Relaxed surfaces of ZrTaC2 (R-3m)

Miller indices refer to the conventional cell with roughly a = 3.2 Å, c = 15.7 Å. A slab's termination, or an adsorbate's site, needn't be the most stable one. Unless it was free, the lattice is the bulk crystal's, which may come from another functional.

A (10-14) slab (12 C, 6 Ta and 6 Zr atoms), relaxed in LDA:
24
Lattice="3.1893 0 0 0 6.4037 0 0 0 26.3816" pbc="T T F"
C 0 3.322 7.507
Zr 1.595 1.633 7.591
C 0 6.371 7.561
Ta 1.595 4.842 7.706
C 1.595 4.882 9.75
Ta 0 0.051 9.833
C 1.595 1.571 9.806
Zr 0 3.204 9.844
C 0 0.071 12.02
Ta 1.595 1.613 12.056
C 0 3.156 12.113
Zr 1.595 4.814 12.062
Zr 0 0.001 14.32
C 1.595 1.659 14.268
Ta 0 3.202 14.326
C 1.595 4.745 14.361
Zr 1.595 1.611 16.538
Ta 1.595 4.765 16.549
C 0 3.244 16.575
C 0 6.337 16.632
Ta 0 6.377 18.676
Zr 0 3.182 18.791
C 1.595 4.848 18.821
C 1.595 1.493 18.874

A (10-14) slab with TaZr beyond the crystal's formula (18 C, 10 Ta and 10 Zr atoms), relaxed in LDA:
38
Lattice="3.1893 0 0 0 12.8074 0 0 0 24.122" pbc="T T F"
C 0 9.714 7.519
C 0 12.788 7.545
Zr 1.595 1.489 7.58
C 0 6.302 7.559
Zr 1.595 8.069 7.626
Ta 1.595 4.958 7.721
Ta 1.595 11.199 7.726
C 1.595 4.891 9.743
Ta 0 0.05 9.846
C 1.595 1.561 9.782
C 1.595 7.975 9.824
C 1.595 11.268 9.751
Zr 0 3.2 9.879
Ta 0 6.442 9.886
Zr 0 9.59 9.882
C 0 0.067 12.001
Ta 1.595 1.604 12.041
C 0 6.466 12.046
C 0 3.164 12.076
Zr 1.595 4.815 12.061
Ta 1.595 8.027 12.081
C 0 9.563 12.121
Zr 1.595 11.219 12.061
Zr 0 0.041 14.24
Ta 0 3.189 14.237
Zr 0 6.43 14.243
C 1.595 1.655 14.298
C 1.595 8.069 14.34
Ta 0 9.58 14.276
C 1.595 4.74 14.379
C 1.595 11.17 14.371
Ta 1.595 4.673 16.401
Ta 1.595 11.239 16.396
Zr 1.595 1.561 16.496
Zr 1.595 8.141 16.542
C 0 3.329 16.563
C 0 9.65 16.577
C 0 12.724 16.603

A (10-14) slab with Zr2 beyond the crystal's formula (20 C, 10 Ta and 12 Zr atoms), relaxed in LDA:
42
Lattice="3.1893 0 0 0 12.8074 0 0 0 26.3816" pbc="T T F"
C 0 12.693 7.547
Zr 1.595 1.376 7.556
Zr 1.595 8.127 7.647
C 0 9.625 7.553
Ta 1.595 11.178 7.754
C 1.595 4.915 9.744
Ta 0 0.034 9.821
C 1.595 1.554 9.752
Zr 0 3.27 9.793
C 1.595 7.962 9.835
C 1.595 11.254 9.793
Ta 0 6.38 9.941
Zr 0 9.579 9.901
C 0 0.075 12.017
Ta 1.595 1.602 11.998
C 0 3.151 12.019
C 0 6.458 12.008
Zr 1.595 4.778 12.111
Ta 1.595 8.03 12.091
Zr 1.595 11.218 12.074
C 0 9.554 12.161
C 1.595 1.665 14.221
Zr 0 0.001 14.308
Ta 0 3.189 14.291
Zr 0 6.441 14.271
C 1.595 4.76 14.374
C 1.595 8.068 14.362
Ta 0 9.617 14.384
C 1.595 11.144 14.365
Ta 1.595 4.839 16.44
Zr 1.595 1.64 16.481
C 0 3.257 16.547
C 0 6.304 16.638
Zr 1.595 7.949 16.589
C 0 9.665 16.629
Ta 1.595 11.185 16.561
C 0 12.772 16.588
Ta 0 0.041 18.627
Zr 0 3.092 18.735
C 1.595 1.594 18.829
Zr 0 9.843 18.826
C 1.595 11.333 18.835
